Relaxed structures from a DFT study of the reaction Cl* + H* → HCl(g) (recombinative desorption) at an adatom and the nearest rest atom (N-H and Ga-Cl) on otherwise H-covered GaN(0001)-2×2 with N adatoms

They can include metastable forms and reference structures, such as a clean host or a free molecule. Learned potentials proposed many of the starting structures, and made any amorphous part.

A slab (B3ClF9Ga48H14N51), relaxed in r2SCAN+rVV10 with the first 45 atoms held:
126
Lattice="11.0051 0 0 -5.5026 9.5307 0 0 0 25" pbc="T T F"
F 3.091 1.156 6
F 8.459 2.099 6
F -0.544 3.099 6
F -2.412 4.332 6
F 2.956 5.276 6
F 4.958 6.276 6
F 3.091 7.509 6
F -2.546 8.453 6
F -0.544 9.453 6
B 3.668 0 6.457
B -1.834 3.177 6.457
B 3.668 6.354 6.457
H 9.171 0 6.987
H 0.917 1.588 6.987
H 6.42 1.588 6.987
H 3.668 3.177 6.987
H 0.917 4.765 6.987
H 6.42 4.765 6.987
H -1.834 6.354 6.987
H -4.585 7.942 6.987
H 0.917 7.942 6.987
N 3.668 0 7.997
N 9.171 0 7.997
N 0.917 1.588 7.997
N 6.42 1.588 7.997
N -1.834 3.177 7.997
N 3.668 3.177 7.997
N 0.917 4.765 7.997
N 6.42 4.765 7.997
N -1.834 6.354 7.997
N 3.668 6.354 7.997
N -4.585 7.942 7.997
N 0.917 7.942 7.997
Ga 1.834 0 8.635
Ga 7.337 0 8.635
Ga -0.917 1.588 8.635
Ga 4.586 1.588 8.635
Ga 1.834 3.177 8.635
Ga 7.337 3.177 8.635
Ga -0.917 4.765 8.635
Ga 4.585 4.765 8.635
Ga -3.668 6.354 8.635
Ga 1.834 6.354 8.635
Ga -0.917 7.942 8.635
Ga 4.585 7.942 8.635
N 7.341 0.008 10.571
N 4.589 1.594 10.571
N 10.082 1.583 10.581
N 1.839 3.185 10.573
N 7.334 3.168 10.58
N -0.915 4.772 10.571
N 4.579 4.76 10.58
N 1.832 6.346 10.58
N -3.663 6.361 10.571
N -0.923 7.936 10.58
N 4.588 7.947 10.571
N -3.67 9.522 10.581
Ga 3.677 0.01 11.223
Ga 0.917 1.587 11.199
Ga 6.406 1.589 11.243
Ga -1.829 3.19 11.223
Ga 3.678 3.166 11.239
Ga 0.902 4.768 11.239
Ga 6.419 4.764 11.198
Ga -1.827 6.343 11.243
Ga 3.674 6.364 11.226
Ga 0.916 7.941 11.199
Ga 6.405 7.941 11.239
Ga 3.675 9.518 11.239
N 0.918 1.59 13.115
N 6.421 4.767 13.11
N 0.918 7.944 13.11
N 3.685 0.023 13.181
N 6.395 1.588 13.194
N -1.823 3.203 13.181
N 3.684 3.156 13.19
N 0.891 4.768 13.19
N -1.822 6.332 13.194
N 3.682 6.377 13.185
N 6.393 7.938 13.19
N 3.678 9.506 13.19
Ga 1.833 0.007 13.763
Ga -0.91 1.591 13.762
Ga 1.831 3.171 13.768
Ga 7.328 3.195 13.78
Ga 4.606 4.769 13.78
Ga 7.328 6.336 13.785
Ga 1.827 6.373 13.78
Ga -0.897 7.944 13.78
Ga 1.823 9.514 13.786
Ga 4.585 1.588 13.937
Ga -0.918 4.765 13.938
Ga 4.585 7.941 13.939
N 1.82 0.027 15.67
N -0.886 1.59 15.67
N 1.819 3.151 15.674
N 7.317 3.215 15.68
N 4.629 4.766 15.68
N 7.315 6.317 15.684
N 1.813 6.392 15.68
N -0.874 7.944 15.68
N 1.813 9.494 15.684
N 4.583 1.59 16.121
N -0.915 4.764 16.119
N 4.588 7.946 16.12
Ga 0.917 1.588 16.278
Ga 6.419 4.765 16.42
Ga 0.917 7.942 16.42
Ga 9.086 0.144 16.465
Ga 6.586 1.59 16.455
Ga 9.086 3.036 16.465
Ga 3.589 3.323 16.465
Ga 1.084 4.77 16.465
Ga 3.586 6.212 16.455
Ga -1.916 6.499 16.455
Ga -4.419 7.941 16.465
Ga -1.914 9.387 16.465
N 8.251 1.591 17.662
N 2.755 4.771 17.661
N -2.748 7.941 17.662
H 6.418 4.762 17.994
H 0.915 7.939 17.994
Cl 0.915 1.584 18.509
H 8.278 1.592 18.677
H 2.742 4.75 18.677
H -2.76 7.965 18.677
